Relaxed structures: CdPSe3 on BiClTe

In the stack, the two sheets are strained by up to about 3% to share a cell.

The stack (Bi9Cd8Cl9P8Se24Te9), relaxed in r2SCAN+rVV10:
67
Lattice="12.8966 0 0 -6.4483 11.1688 0 0 0 24.6018" pbc="T T F"
Cl 0.006 2.475 7.022
Cl 4.301 2.488 7.022
Cl 8.592 2.48 7.022
Cl -2.148 6.211 7.021
Cl 2.144 6.202 7.022
Cl 6.452 6.2 7.022
Cl -4.306 9.926 7.022
Cl 0.006 9.924 7.022
Cl 4.301 9.935 7.022
Bi 0.001 -0.001 8.624
Bi 4.298 0 8.623
Bi 8.598 0 8.624
Bi -2.148 3.722 8.622
Bi 2.149 3.722 8.624
Bi 6.449 3.722 8.624
Bi -4.299 7.447 8.623
Bi 0 7.445 8.622
Bi 4.299 7.446 8.623
Te 2.157 1.235 10.37
Te 6.443 1.238 10.375
Te 10.746 1.25 10.37
Te -0.005 4.96 10.372
Te 4.297 4.972 10.37
Te 8.606 4.957 10.369
Te -2.152 8.696 10.366
Te 2.157 8.68 10.367
Te 6.445 8.684 10.376
Se 4.545 0.13 14.026
Se 10.994 0.126 14.037
Se 1.379 2.111 14.034
Se 7.84 2.112 14.035
Se 4.675 3.847 14.042
Se -1.777 3.856 14.03
Se 1.327 5.719 14.039
Se 7.76 5.724 14.046
Se 4.603 7.69 14.029
Se -4.995 9.441 14.028
Se -1.838 7.683 14.05
Se 1.442 9.449 14.051
P 0.307 3.897 14.693
P 6.759 3.893 14.696
P -2.914 9.477 14.693
P 3.532 9.475 14.695
Cd 0.31 0.169 15.773
Cd 6.757 0.17 15.774
Cd -2.914 5.754 15.774
Cd 3.533 5.755 15.773
Cd 3.535 2.03 15.887
Cd 9.982 2.032 15.886
Cd 0.31 7.615 15.889
Cd 6.758 7.615 15.887
P 0.31 3.895 16.963
P 6.759 3.893 16.965
P -2.913 9.477 16.963
P 3.534 9.477 16.964
Se 2.461 0.096 17.613
Se 8.911 0.096 17.616
Se -0.701 2.071 17.613
Se 5.749 2.068 17.615
Se 2.394 3.929 17.615
Se 8.843 3.93 17.616
Se -0.764 5.68 17.618
Se 5.683 5.679 17.616
Se -3.925 7.656 17.616
Se 2.524 7.654 17.617
Se -0.83 9.515 17.618
Se 5.619 9.512 17.614
